Relaxed structures: P63/mmc Ti2AlN(10-10) on Fm-3m KCl(100)

3 cells of Ti2AlN(10-10) on 6 of KCl(100), with [1-210] along [011]; the film is strained by −1.1% and −2.7% in the plane and +1.4% along its normal. The learned potential PET-MAD placed the film on the substrate, for up to three pairs of terminations. DFT then relaxed up to 6 Å on each side of the interface, with the rest of the substrate held and the rest of the film rigid, and the same atoms of each slab alone.

The interface (30 Al, 36 Cl, 36 K, 30 N and 60 Ti atoms), relaxed in r2SCAN+rVV10:
192
Lattice="8.8252 0 0 0 13.2377 0 0 0 44.8" pbc="T T F"
Cl 4.41 0.002 6.927
Cl 8.823 0.002 6.927
Cl 4.41 4.414 6.927
Cl 8.823 4.414 6.927
Cl 4.41 8.827 6.927
Cl 8.823 8.827 6.927
K 2.205 2.208 6.953
K 6.618 2.208 6.953
K 2.205 6.621 6.953
K 6.618 6.621 6.953
K 2.205 11.033 6.953
K 6.618 11.033 6.953
K 0.007 0.005 10.045
K 4.42 0.005 10.045
Cl 2.209 2.209 10.045
Cl 6.621 2.209 10.045
K 0.007 4.418 10.045
K 4.42 4.418 10.045
Cl 2.209 6.622 10.045
Cl 6.621 6.622 10.045
K 0.007 8.83 10.045
K 4.42 8.83 10.045
Cl 2.209 11.035 10.045
Cl 6.621 11.035 10.045
Cl 0 0 13.169
Cl 4.413 0 13.169
K 2.206 2.206 13.169
K 6.619 2.206 13.169
Cl 0 4.413 13.169
Cl 4.413 4.413 13.169
K 2.206 6.619 13.169
K 6.619 6.619 13.169
Cl 0 8.825 13.169
Cl 4.413 8.825 13.169
K 2.206 11.031 13.169
K 6.619 11.031 13.169
K 0 0 16.29
K 4.413 0 16.29
Cl 2.206 2.206 16.29
Cl 6.619 2.206 16.29
K 0 4.413 16.29
K 4.413 4.413 16.29
Cl 2.206 6.619 16.29
Cl 6.619 6.619 16.29
K 0 8.825 16.29
K 4.413 8.825 16.29
Cl 2.206 11.031 16.29
Cl 6.619 11.031 16.29
Cl 4.45 4.397 19.263
Cl 8.798 4.398 19.264
K 2.214 2.112 19.369
K 6.626 2.095 19.4
K 2.214 6.683 19.371
K 6.626 6.7 19.407
K 2.215 11.018 19.417
K 6.626 11.017 19.428
Cl 0.001 8.809 19.463
Cl 4.427 8.808 19.464
Cl 0.001 13.225 19.466
Cl 4.428 13.225 19.465
K 4.449 4.374 22.149
K 0.013 4.363 22.15
Cl 2.227 1.911 22.476
Cl 2.228 6.841 22.474
Cl 2.226 10.996 22.452
Cl 6.637 10.995 22.464
K 0.057 9.001 22.775
K 4.394 9.002 22.787
K 0.057 12.988 22.792
K 4.395 12.99 22.792
Cl 6.64 1.885 22.863
Cl 6.639 6.867 22.864
Al 0.727 4.38 25.031
Al 3.74 4.38 25.031
Al 6.647 4.379 25.137
Ti 2.233 2.125 25.172
Ti 2.233 6.635 25.172
Ti 5.204 2.107 25.295
Ti 8.088 2.107 25.297
Ti 5.204 6.653 25.295
Ti 8.088 6.653 25.296
N 0.757 0.921 25.901
N 3.711 0.921 25.901
N 0.757 7.839 25.901
N 3.71 7.839 25.901
N 6.646 0.887 25.977
N 6.646 7.873 25.977
Ti 2.234 8.852 26.873
Ti 5.168 8.876 26.915
Ti 8.124 8.876 26.915
Ti 2.234 13.146 26.873
Ti 5.168 13.121 26.915
Ti 8.124 13.121 26.916
Al 2.234 4.38 27.193
Al 5.166 4.38 27.283
Al 8.127 4.38 27.284
Ti 0.772 2.179 27.736
Ti 3.695 2.179 27.735
Ti 0.772 6.581 27.735
Ti 3.695 6.581 27.735
Ti 6.646 2.18 27.754
Ti 6.646 6.58 27.754
Al 0.777 10.999 27.847
Al 3.69 10.999 27.847
Al 6.646 10.999 27.869
N 2.234 1.023 28.611
N 5.172 1.024 28.624
N 8.121 1.024 28.624
N 2.234 7.737 28.61
N 5.171 7.736 28.623
N 8.121 7.736 28.624
Ti 0.768 8.846 29.513
Ti 3.7 8.846 29.513
Ti 6.646 8.848 29.523
Ti 6.646 13.15 29.523
Ti 0.768 13.152 29.513
Ti 3.7 13.152 29.512
Al 0.779 4.38 29.574
Al 3.689 4.38 29.573
Al 6.646 4.38 29.594
Ti 2.234 2.205 30.338
Ti 5.174 2.211 30.336
Ti 8.118 2.211 30.337
Ti 5.174 6.549 30.337
Ti 8.118 6.549 30.337
Ti 2.234 6.555 30.339
Al 2.234 10.999 30.417
Al 5.172 10.999 30.41
Al 8.12 10.999 30.41
N 0.763 1.07 31.23
N 3.704 1.07 31.23
N 6.646 1.07 31.23
N 0.762 7.692 31.229
N 3.704 7.692 31.229
N 6.646 7.692 31.229
Al 2.234 4.38 32.09
Al 5.176 4.38 32.09
Al 8.117 4.38 32.09
Ti 2.233 8.827 32.104
Ti 5.175 8.827 32.104
Ti 8.116 8.827 32.104
Ti 2.234 13.17 32.103
Ti 5.176 13.17 32.103
Ti 8.118 13.17 32.103
Ti 0.764 2.219 32.94
Ti 3.705 2.219 32.94
Ti 6.647 2.219 32.94
Ti 0.764 6.54 32.94
Ti 3.705 6.54 32.94
Ti 6.647 6.54 32.94
Al 0.764 10.998 32.989
Al 3.706 10.998 32.989
Al 6.647 10.998 32.989
N 2.235 1.099 33.831
N 5.176 1.099 33.831
N 8.118 1.099 33.831
N 2.234 7.66 33.832
N 5.176 7.66 33.832
N 8.117 7.66 33.832
Al 0.767 4.38 34.606
Al 3.709 4.38 34.606
Al 6.65 4.38 34.606
Ti 0.763 8.802 34.699
Ti 3.705 8.802 34.699
Ti 6.646 8.802 34.699
Ti 0.764 13.194 34.696
Ti 3.705 13.194 34.696
Ti 6.647 13.194 34.696
Al 2.235 10.998 35.516
Al 5.176 10.998 35.516
Al 8.118 10.998 35.516
Ti 2.235 2.252 35.559
Ti 5.177 2.252 35.559
Ti 8.119 2.252 35.559
Ti 2.237 6.506 35.556
Ti 5.178 6.506 35.556
Ti 8.12 6.506 35.556
N 0.764 1.174 36.497
N 3.706 1.174 36.497
N 6.648 1.174 36.497
N 0.765 7.579 36.496
N 3.707 7.579 36.496
N 6.648 7.579 36.496
Ti 2.235 8.754 37.157
Ti 5.177 8.754 37.157
Ti 8.119 8.754 37.157
Ti 2.238 13.234 37.152
Ti 5.179 13.234 37.152
Ti 8.121 13.234 37.152
Al 0.765 10.995 37.918
Al 3.707 10.995 37.918
Al 6.648 10.995 37.918

The strained slab of P63/mmc Ti2AlN(10-10) alone (30 Al, 30 N and 60 Ti atoms), relaxed in r2SCAN+rVV10:
120
Lattice="8.8252 0 0 0 13.2377 0 0 0 26.88" pbc="T T F"
Al 0.762 4.383 6.646
Al 3.704 4.383 6.646
Al 6.645 4.383 6.646
Ti 2.233 2.171 7.491
Ti 5.175 2.171 7.491
Ti 8.116 2.171 7.491
Ti 2.233 6.595 7.491
Ti 5.175 6.595 7.491
Ti 8.116 6.595 7.491
N 0.762 0.964 8.155
N 3.704 0.964 8.155
N 6.645 0.964 8.155
N 0.762 7.802 8.154
N 3.704 7.802 8.154
N 6.645 7.802 8.154
Al 2.232 4.383 9.116
Al 5.174 4.383 9.116
Al 8.116 4.383 9.116
Ti 2.233 8.84 9.112
Ti 5.174 8.84 9.112
Ti 8.116 8.84 9.112
Ti 2.233 13.164 9.113
Ti 5.175 13.164 9.113
Ti 8.116 13.164 9.113
Ti 0.762 2.205 9.963
Ti 3.704 2.205 9.963
Ti 6.645 2.205 9.963
Ti 0.762 6.561 9.963
Ti 3.703 6.561 9.963
Ti 6.645 6.561 9.963
Al 0.762 11.002 10.062
Al 3.704 11.002 10.062
Al 6.645 11.002 10.062
N 2.233 1.05 10.833
N 5.174 1.05 10.833
N 8.116 1.05 10.833
N 2.233 7.716 10.833
N 5.174 7.716 10.833
N 8.116 7.716 10.833
Al 0.762 4.383 11.662
Al 3.703 4.383 11.662
Al 6.645 4.383 11.662
Ti 0.762 8.841 11.723
Ti 3.703 8.841 11.723
Ti 6.645 8.841 11.723
Ti 0.762 13.163 11.723
Ti 3.704 13.163 11.723
Ti 6.645 13.163 11.723
Ti 2.232 2.219 12.547
Ti 5.174 2.219 12.547
Ti 8.116 2.219 12.547
Ti 2.232 6.547 12.547
Ti 5.174 6.547 12.547
Ti 8.116 6.547 12.547
Al 2.233 11.002 12.607
Al 5.174 11.002 12.607
Al 8.116 11.002 12.607
N 0.761 1.073 13.438
N 3.703 1.073 13.438
N 6.645 1.073 13.438
N 0.761 7.695 13.437
N 3.703 7.695 13.437
N 6.645 7.695 13.437
Al 2.233 4.383 14.298
Al 5.175 4.383 14.298
Al 8.116 4.383 14.298
Ti 2.232 8.83 14.312
Ti 5.173 8.83 14.312
Ti 8.115 8.83 14.312
Ti 2.233 13.173 14.312
Ti 5.175 13.173 14.312
Ti 8.117 13.173 14.312
Ti 0.762 2.222 15.148
Ti 3.704 2.222 15.148
Ti 6.646 2.222 15.148
Ti 0.762 6.543 15.148
Ti 3.704 6.543 15.148
Ti 6.646 6.543 15.148
Al 0.763 11 15.198
Al 3.704 11 15.198
Al 6.646 11 15.198
N 2.233 1.102 16.039
N 5.175 1.102 16.039
N 8.117 1.102 16.039
N 2.233 7.662 16.04
N 5.174 7.662 16.04
N 8.116 7.662 16.04
Al 0.766 4.383 16.814
Al 3.708 4.383 16.814
Al 6.649 4.383 16.814
Ti 0.762 8.804 16.907
Ti 3.703 8.804 16.907
Ti 6.645 8.804 16.907
Ti 0.762 13.197 16.905
Ti 3.704 13.197 16.905
Ti 6.646 13.197 16.905
Al 2.233 11.001 17.724
Al 5.175 11.001 17.724
Al 8.117 11.001 17.724
Ti 2.234 2.255 17.767
Ti 5.176 2.255 17.767
Ti 8.117 2.255 17.767
Ti 2.235 6.509 17.764
Ti 5.177 6.509 17.764
Ti 8.119 6.509 17.764
N 0.763 1.177 18.705
N 3.705 1.177 18.705
N 6.647 1.177 18.705
N 0.764 7.582 18.704
N 3.705 7.582 18.704
N 6.647 7.582 18.704
Ti 2.237 -0.001 19.36
Ti 5.178 -0.001 19.36
Ti 8.12 -0.001 19.36
Ti 2.234 8.757 19.366
Ti 5.176 8.757 19.366
Ti 8.118 8.757 19.366
Al 0.764 10.998 20.126
Al 3.705 10.998 20.126
Al 6.647 10.998 20.126
